Relaxed crystal structures

Ca3BiI3 (Pm-3m), relaxed in PBE:
{"group": "Pm-3m", "cell": {"a": 6.441}, "sites": [["Bi", "1a", 0, 0, 0], ["Ca", "3d", 0.5, 0, 0], ["I", "3c", 0, 0.5, 0.5]]}
